Relaxed structures from a DFT study of H2Se adsorbed on bare Ru(0001)

They can include metastable forms and reference structures, such as a clean host or a free molecule. Learned potentials proposed many of the starting structures, and made any amorphous part.

A slab (H2Ru64Se), relaxed in r2SCAN+rVV10 with the first 32 atoms held:
67
Lattice="10.788 0 0 -5.394 9.3427 0 0 0 23" pbc="T T F"
Ru 0 1.557 5
Ru 2.697 1.557 5
Ru 5.394 1.557 5
Ru 8.091 1.557 5
Ru -1.349 3.893 5
Ru 1.349 3.893 5
Ru 4.045 3.893 5
Ru 6.743 3.893 5
Ru -2.697 6.229 5
Ru 0 6.229 5
Ru 2.697 6.229 5
Ru 5.394 6.229 5
Ru -4.045 8.564 5
Ru -1.349 8.564 5
Ru 1.349 8.564 5
Ru 4.045 8.564 5
Ru 1.349 0.779 7.126
Ru 4.045 0.779 7.126
Ru 6.743 0.779 7.126
Ru 9.44 0.779 7.126
Ru 0 3.114 7.126
Ru 2.697 3.114 7.126
Ru 5.394 3.114 7.126
Ru 8.091 3.114 7.126
Ru -1.349 5.45 7.126
Ru 1.349 5.45 7.126
Ru 4.045 5.45 7.126
Ru 6.743 5.45 7.126
Ru -2.697 7.786 7.126
Ru 0 7.786 7.126
Ru 2.697 7.786 7.126
Ru 5.394 7.786 7.126
Ru 0.005 1.553 9.241
Ru 2.706 1.553 9.243
Ru 1.359 3.887 9.24
Ru 6.752 3.887 9.245
Ru 0.011 6.224 9.247
Ru 2.704 6.225 9.246
Ru -4.037 8.555 9.244
Ru -1.34 8.559 9.241
Ru 1.359 8.558 9.248
Ru 4.056 8.56 9.24
Ru 5.402 1.552 9.252
Ru 8.102 1.551 9.252
Ru -1.337 3.888 9.252
Ru 4.055 3.887 9.252
Ru -2.688 6.225 9.251
Ru 5.405 6.225 9.251
Ru 4.077 0.782 11.291
Ru 6.751 0.771 11.298
Ru 9.421 0.779 11.293
Ru -0.013 3.13 11.29
Ru 2.723 3.134 11.291
Ru 5.395 3.108 11.298
Ru 8.103 3.11 11.298
Ru 1.353 5.44 11.299
Ru -1.339 5.451 11.298
Ru 4.048 5.452 11.297
Ru 6.749 5.453 11.299
Ru -2.682 7.757 11.29
Ru -0.002 7.788 11.299
Ru 2.709 7.787 11.299
Ru 5.389 7.757 11.293
Ru 1.363 0.78 11.351
Se 1.305 0.746 13.843
H 2.724 0.55 14.234
H 1.396 2.179 14.22

A slab (H2Ru64Se), relaxed in r2SCAN+rVV10 with the first 32 atoms held:
67
Lattice="10.788 0 0 -5.394 9.3427 0 0 0 23" pbc="T T F"
Ru 0 1.557 5
Ru 2.697 1.557 5
Ru 5.394 1.557 5
Ru 8.091 1.557 5
Ru -1.349 3.893 5
Ru 1.349 3.893 5
Ru 4.045 3.893 5
Ru 6.743 3.893 5
Ru -2.697 6.229 5
Ru 0 6.229 5
Ru 2.697 6.229 5
Ru 5.394 6.229 5
Ru -4.045 8.564 5
Ru -1.349 8.564 5
Ru 1.349 8.564 5
Ru 4.045 8.564 5
Ru 1.349 0.779 7.126
Ru 4.045 0.779 7.126
Ru 6.743 0.779 7.126
Ru 9.44 0.779 7.126
Ru 0 3.114 7.126
Ru 2.697 3.114 7.126
Ru 5.394 3.114 7.126
Ru 8.091 3.114 7.126
Ru -1.349 5.45 7.126
Ru 1.349 5.45 7.126
Ru 4.045 5.45 7.126
Ru 6.743 5.45 7.126
Ru -2.697 7.786 7.126
Ru 0 7.786 7.126
Ru 2.697 7.786 7.126
Ru 5.394 7.786 7.126
Ru 0.004 1.556 9.248
Ru 2.71 1.554 9.245
Ru 5.395 1.557 9.248
Ru -1.339 3.885 9.246
Ru 1.359 3.891 9.243
Ru 6.748 3.886 9.233
Ru -2.691 6.226 9.245
Ru 0.011 6.225 9.241
Ru 2.702 6.223 9.242
Ru -1.336 8.562 9.243
Ru 1.358 8.557 9.245
Ru 4.051 8.559 9.22
Ru 8.105 1.555 9.26
Ru 4.056 3.881 9.252
Ru 5.406 6.225 9.26
Ru -4.038 8.557 9.251
Ru 1.395 0.801 11.291
Ru 4.041 0.768 11.29
Ru 6.711 0.786 11.291
Ru 0.02 3.128 11.308
Ru 2.693 3.107 11.288
Ru 5.408 3.115 11.291
Ru 8.085 3.135 11.31
Ru 4.04 5.407 11.292
Ru 6.763 5.425 11.308
Ru -1.335 5.453 11.29
Ru 1.349 5.452 11.29
Ru -2.671 7.788 11.306
Ru 0.005 7.779 11.288
Ru 2.653 7.753 11.332
Ru 9.447 0.806 11.373
Ru 5.424 7.769 11.371
H 9.433 2.341 12.391
H 6.74 7 12.389
Se 3.983 8.523 13.209

A slab (H2Ru64Se), relaxed in rev-vdW-DF2 with the first 32 atoms held:
67
Lattice="10.8452 0 0 -5.4226 9.3922 0 0 0 23.1219" pbc="T T F"
Ru 0 1.565 5.027
Ru 2.711 1.565 5.027
Ru 5.423 1.565 5.027
Ru 8.134 1.565 5.027
Ru -1.356 3.914 5.027
Ru 1.356 3.914 5.027
Ru 4.066 3.914 5.027
Ru 6.779 3.914 5.027
Ru -2.711 6.262 5.027
Ru 0 6.262 5.027
Ru 2.711 6.262 5.027
Ru 5.423 6.262 5.027
Ru -4.066 8.609 5.027
Ru -1.356 8.609 5.027
Ru 1.356 8.609 5.027
Ru 4.066 8.609 5.027
Ru 1.356 0.783 7.164
Ru 4.066 0.783 7.164
Ru 6.779 0.783 7.164
Ru 9.49 0.783 7.164
Ru 0 3.131 7.164
Ru 2.711 3.131 7.164
Ru 5.423 3.131 7.164
Ru 8.134 3.131 7.164
Ru -1.356 5.479 7.164
Ru 1.356 5.479 7.164
Ru 4.066 5.479 7.164
Ru 6.779 5.479 7.164
Ru -2.711 7.827 7.164
Ru 0 7.827 7.164
Ru 2.711 7.827 7.164
Ru 5.423 7.827 7.164
Ru 0.003 1.564 9.29
Ru 2.719 1.563 9.292
Ru 5.428 1.561 9.298
Ru 8.142 1.561 9.299
Ru -1.347 3.91 9.299
Ru 1.363 3.909 9.288
Ru 4.073 3.909 9.299
Ru 6.785 3.909 9.292
Ru -2.704 6.26 9.298
Ru 0.009 6.259 9.294
Ru 2.716 6.259 9.294
Ru 5.431 6.26 9.298
Ru -4.06 8.602 9.291
Ru -1.349 8.607 9.289
Ru 1.363 8.604 9.295
Ru 4.076 8.607 9.287
Ru 1.366 0.785 11.409
Ru 4.097 0.786 11.353
Ru 6.783 0.776 11.359
Ru 9.469 0.785 11.354
Ru -0.013 3.149 11.352
Ru 5.422 3.126 11.358
Ru 8.142 3.128 11.359
Ru 2.732 3.151 11.353
Ru -1.348 5.481 11.358
Ru 1.359 5.469 11.36
Ru 4.067 5.482 11.358
Ru 6.783 5.482 11.359
Ru -2.698 7.801 11.352
Ru -0.003 7.83 11.36
Ru 2.722 7.83 11.359
Ru 5.415 7.8 11.355
Se 1.267 0.711 13.915
H 2.667 0.337 14.305
H 1.533 2.133 14.315

A slab (H2Ru64Se), relaxed in vdW-DF2 with the first 32 atoms held:
67
Lattice="11.1785 0 0 -5.5893 9.6809 0 0 0 23.8326" pbc="T T F"
Ru 0 1.613 5.181
Ru 2.795 1.613 5.181
Ru 5.589 1.613 5.181
Ru 8.384 1.613 5.181
Ru -1.398 4.034 5.181
Ru 1.398 4.034 5.181
Ru 4.191 4.034 5.181
Ru 6.987 4.034 5.181
Ru -2.795 6.455 5.181
Ru 0 6.455 5.181
Ru 2.795 6.455 5.181
Ru 5.589 6.455 5.181
Ru -4.191 8.874 5.181
Ru -1.398 8.874 5.181
Ru 1.398 8.874 5.181
Ru 4.191 8.874 5.181
Ru 1.398 0.807 7.384
Ru 4.191 0.807 7.384
Ru 6.987 0.807 7.384
Ru 9.782 0.807 7.384
Ru 0 3.227 7.384
Ru 2.795 3.227 7.384
Ru 5.589 3.227 7.384
Ru 8.384 3.227 7.384
Ru -1.398 5.647 7.384
Ru 1.398 5.647 7.384
Ru 4.191 5.647 7.384
Ru 6.987 5.647 7.384
Ru -2.795 8.068 7.384
Ru 0 8.068 7.384
Ru 2.795 8.068 7.384
Ru 5.589 8.068 7.384
Ru 0.007 1.611 9.581
Ru 2.799 1.61 9.583
Ru 5.595 1.609 9.583
Ru 8.392 1.609 9.583
Ru -1.389 4.03 9.584
Ru 1.404 4.028 9.572
Ru 4.198 4.03 9.584
Ru 6.993 4.03 9.576
Ru -2.788 6.453 9.583
Ru 0.009 6.452 9.579
Ru 2.799 6.452 9.578
Ru 5.597 6.452 9.583
Ru -4.186 8.871 9.582
Ru -1.392 8.872 9.573
Ru 1.404 8.869 9.58
Ru 4.201 8.872 9.572
Ru 4.225 0.808 11.697
Ru 6.991 0.799 11.705
Ru 9.755 0.809 11.698
Ru -0.015 3.248 11.697
Ru 5.589 3.223 11.704
Ru 8.393 3.223 11.704
Ru 2.817 3.251 11.698
Ru -1.389 5.65 11.704
Ru 1.4 5.636 11.706
Ru 4.191 5.65 11.704
Ru 6.991 5.651 11.705
Ru -2.779 8.039 11.697
Ru 5.58 8.036 11.7
Ru -0.004 8.071 11.706
Ru 2.807 8.072 11.706
Ru 1.407 0.809 11.782
Se 1.273 0.723 14.423
H 2.658 0.32 14.832
H 1.551 2.138 14.835

A slab (H2Ru64Se), relaxed in RPBE with the first 32 atoms held:
67
Lattice="10.939 0 0 -5.4695 9.4735 0 0 0 23.322" pbc="T T F"
Ru 0 1.579 5.07
Ru 2.735 1.579 5.07
Ru 5.47 1.579 5.07
Ru 8.204 1.579 5.07
Ru -1.368 3.947 5.07
Ru 1.368 3.947 5.07
Ru 4.102 3.947 5.07
Ru 6.837 3.947 5.07
Ru -2.735 6.316 5.07
Ru 0 6.316 5.07
Ru 2.735 6.316 5.07
Ru 5.469 6.316 5.07
Ru -4.102 8.684 5.07
Ru -1.368 8.684 5.07
Ru 1.368 8.684 5.07
Ru 4.102 8.684 5.07
Ru 1.368 0.79 7.226
Ru 4.102 0.79 7.226
Ru 6.837 0.79 7.226
Ru 9.572 0.79 7.226
Ru 0 3.158 7.226
Ru 2.735 3.158 7.226
Ru 5.469 3.158 7.226
Ru 8.204 3.158 7.226
Ru -1.368 5.526 7.226
Ru 1.368 5.526 7.226
Ru 4.102 5.526 7.226
Ru 6.837 5.526 7.226
Ru -2.735 7.895 7.226
Ru 0 7.895 7.226
Ru 2.735 7.895 7.226
Ru 5.47 7.895 7.226
Ru 0.007 1.576 9.375
Ru 2.742 1.575 9.376
Ru 5.476 1.574 9.38
Ru 8.213 1.574 9.38
Ru -1.358 3.943 9.38
Ru 1.376 3.942 9.369
Ru 4.11 3.943 9.38
Ru 6.845 3.943 9.373
Ru -2.727 6.314 9.379
Ru 0.01 6.312 9.375
Ru 2.74 6.313 9.374
Ru 5.478 6.313 9.379
Ru -4.095 8.678 9.375
Ru -1.361 8.681 9.37
Ru 1.376 8.678 9.375
Ru 4.113 8.681 9.368
Ru 4.133 0.791 11.446
Ru 9.549 0.791 11.447
Ru -0.012 3.177 11.446
Ru 2.756 3.179 11.447
Ru -2.72 7.867 11.445
Ru 5.462 7.865 11.449
Ru 1.379 0.792 11.53
Ru 6.842 0.782 11.452
Ru 5.47 3.154 11.452
Ru 8.213 3.154 11.452
Ru -1.359 5.528 11.451
Ru 1.371 5.517 11.453
Ru 4.103 5.529 11.451
Ru 6.842 5.529 11.453
Ru -0.002 7.897 11.452
Ru 2.746 7.898 11.452
Se 1.242 0.704 14.073
H 2.591 0.229 14.516
H 1.587 2.088 14.528

A slab (H2Ru64Se), relaxed in rev-vdW-DF2 with the first 32 atoms held:
67
Lattice="10.8452 0 0 -5.4226 9.3922 0 0 0 23.1219" pbc="T T F"
Ru 0 1.565 5.027
Ru 2.711 1.565 5.027
Ru 5.423 1.565 5.027
Ru 8.134 1.565 5.027
Ru -1.356 3.914 5.027
Ru 1.356 3.914 5.027
Ru 4.066 3.914 5.027
Ru 6.779 3.914 5.027
Ru -2.711 6.262 5.027
Ru 0 6.262 5.027
Ru 2.711 6.262 5.027
Ru 5.423 6.262 5.027
Ru -4.066 8.609 5.027
Ru -1.356 8.609 5.027
Ru 1.356 8.609 5.027
Ru 4.066 8.609 5.027
Ru 1.356 0.783 7.164
Ru 4.066 0.783 7.164
Ru 6.779 0.783 7.164
Ru 9.49 0.783 7.164
Ru 0 3.131 7.164
Ru 2.711 3.131 7.164
Ru 5.423 3.131 7.164
Ru 8.134 3.131 7.164
Ru -1.356 5.479 7.164
Ru 1.356 5.479 7.164
Ru 4.066 5.479 7.164
Ru 6.779 5.479 7.164
Ru -2.711 7.827 7.164
Ru 0 7.827 7.164
Ru 2.711 7.827 7.164
Ru 5.423 7.827 7.164
Ru 0.004 1.564 9.296
Ru 2.722 1.562 9.293
Ru 5.423 1.566 9.295
Ru 8.145 1.563 9.307
Ru -1.348 3.907 9.293
Ru 1.365 3.912 9.291
Ru 4.076 3.904 9.299
Ru 6.783 3.907 9.282
Ru -2.706 6.259 9.292
Ru 0.009 6.258 9.288
Ru 2.716 6.256 9.29
Ru 5.433 6.258 9.308
Ru -4.06 8.604 9.299
Ru -1.345 8.608 9.291
Ru 1.363 8.604 9.293
Ru 4.071 8.604 9.27
Ru 2.707 3.125 11.349
Ru 0.003 7.82 11.348
Ru 1.401 0.806 11.353
Ru 4.063 0.772 11.351
Ru 6.745 0.79 11.353
Ru 9.496 0.806 11.43
Ru 0.019 3.145 11.368
Ru 5.435 3.132 11.352
Ru 8.126 3.151 11.371
Ru 4.06 5.435 11.354
Ru -1.342 5.482 11.352
Ru 1.354 5.479 11.351
Ru 6.798 5.454 11.368
Ru -2.687 7.829 11.366
Ru 2.669 7.796 11.391
Ru 5.449 7.812 11.429
H -1.362 2.361 12.456
H -4.062 7.035 12.455
Se 4.005 8.568 13.281

A slab (H2Ru64Se), relaxed in vdW-DF2 with the first 32 atoms held:
67
Lattice="11.1785 0 0 -5.5893 9.6809 0 0 0 23.8326" pbc="T T F"
Ru 0 1.613 5.181
Ru 2.795 1.613 5.181
Ru 5.589 1.613 5.181
Ru 8.384 1.613 5.181
Ru -1.398 4.034 5.181
Ru 1.398 4.034 5.181
Ru 4.191 4.034 5.181
Ru 6.987 4.034 5.181
Ru -2.795 6.455 5.181
Ru 0 6.455 5.181
Ru 2.795 6.455 5.181
Ru 5.589 6.455 5.181
Ru -4.191 8.874 5.181
Ru -1.398 8.874 5.181
Ru 1.398 8.874 5.181
Ru 4.191 8.874 5.181
Ru 1.398 0.807 7.384
Ru 4.191 0.807 7.384
Ru 6.987 0.807 7.384
Ru 9.782 0.807 7.384
Ru 0 3.227 7.384
Ru 2.795 3.227 7.384
Ru 5.589 3.227 7.384
Ru 8.384 3.227 7.384
Ru -1.398 5.647 7.384
Ru 1.398 5.647 7.384
Ru 4.191 5.647 7.384
Ru 6.987 5.647 7.384
Ru -2.795 8.068 7.384
Ru 0 8.068 7.384
Ru 2.795 8.068 7.384
Ru 5.589 8.068 7.384
Ru 0 1.612 9.583
Ru 2.806 1.61 9.576
Ru 5.588 1.615 9.578
Ru 8.398 1.612 9.595
Ru -1.389 4.028 9.579
Ru 1.407 4.032 9.576
Ru 4.201 4.023 9.582
Ru 6.991 4.027 9.565
Ru -2.789 6.452 9.578
Ru 0.009 6.45 9.573
Ru 2.798 6.451 9.577
Ru 5.601 6.452 9.597
Ru -4.187 8.866 9.586
Ru -1.386 8.872 9.576
Ru 1.406 8.867 9.579
Ru 4.197 8.869 9.553
Ru 1.449 0.834 11.696
Ru 4.186 0.791 11.695
Ru 6.944 0.818 11.695
Ru 0.027 3.241 11.717
Ru 2.785 3.221 11.693
Ru 5.608 3.232 11.696
Ru 8.368 3.251 11.721
Ru 1.396 5.649 11.697
Ru 4.182 5.594 11.696
Ru 7.008 5.614 11.718
Ru -1.381 5.654 11.698
Ru 2.747 8.034 11.747
Ru -2.766 8.073 11.715
Ru 0.005 8.059 11.694
Ru 9.79 0.83 11.788
Ru 5.617 8.053 11.789
H 9.768 2.434 12.781
H 6.99 7.245 12.782
Se 4.121 8.828 13.692

A slab (H2Ru64Se), relaxed in RPBE with the first 32 atoms held:
67
Lattice="10.939 0 0 -5.4695 9.4735 0 0 0 23.322" pbc="T T F"
Ru 0 1.579 5.07
Ru 2.735 1.579 5.07
Ru 5.47 1.579 5.07
Ru 8.204 1.579 5.07
Ru -1.368 3.947 5.07
Ru 1.368 3.947 5.07
Ru 4.102 3.947 5.07
Ru 6.837 3.947 5.07
Ru -2.735 6.316 5.07
Ru 0 6.316 5.07
Ru 2.735 6.316 5.07
Ru 5.469 6.316 5.07
Ru -4.102 8.684 5.07
Ru -1.368 8.684 5.07
Ru 1.368 8.684 5.07
Ru 4.102 8.684 5.07
Ru 1.368 0.79 7.226
Ru 4.102 0.79 7.226
Ru 6.837 0.79 7.226
Ru 9.572 0.79 7.226
Ru 0 3.158 7.226
Ru 2.735 3.158 7.226
Ru 5.469 3.158 7.226
Ru 8.204 3.158 7.226
Ru -1.368 5.526 7.226
Ru 1.368 5.526 7.226
Ru 4.102 5.526 7.226
Ru 6.837 5.526 7.226
Ru -2.735 7.895 7.226
Ru 0 7.895 7.226
Ru 2.735 7.895 7.226
Ru 5.47 7.895 7.226
Ru 4.106 8.679 9.348
Ru 0.003 1.577 9.377
Ru 2.747 1.576 9.374
Ru 5.47 1.58 9.376
Ru 8.217 1.577 9.389
Ru -1.359 3.941 9.374
Ru 1.377 3.946 9.371
Ru 4.112 3.937 9.38
Ru 6.842 3.941 9.363
Ru -2.729 6.313 9.372
Ru 0.01 6.312 9.369
Ru 2.739 6.311 9.372
Ru 5.48 6.312 9.39
Ru -4.096 8.678 9.381
Ru -1.356 8.682 9.371
Ru 1.376 8.678 9.375
Ru 1.415 0.814 11.447
Ru 4.098 0.779 11.445
Ru 6.802 0.797 11.446
Ru 2.731 3.152 11.443
Ru 5.482 3.159 11.446
Ru -1.354 5.53 11.445
Ru 1.366 5.528 11.445
Ru 4.094 5.481 11.447
Ru 0.004 7.888 11.442
Ru 9.578 0.817 11.533
Ru 0.017 3.171 11.463
Ru 8.199 3.177 11.466
Ru 6.857 5.504 11.463
Ru -2.711 7.895 11.461
Ru 2.693 7.864 11.489
Ru 5.499 7.878 11.532
H 9.565 2.373 12.544
H 6.835 7.099 12.543
Se 4.039 8.642 13.388
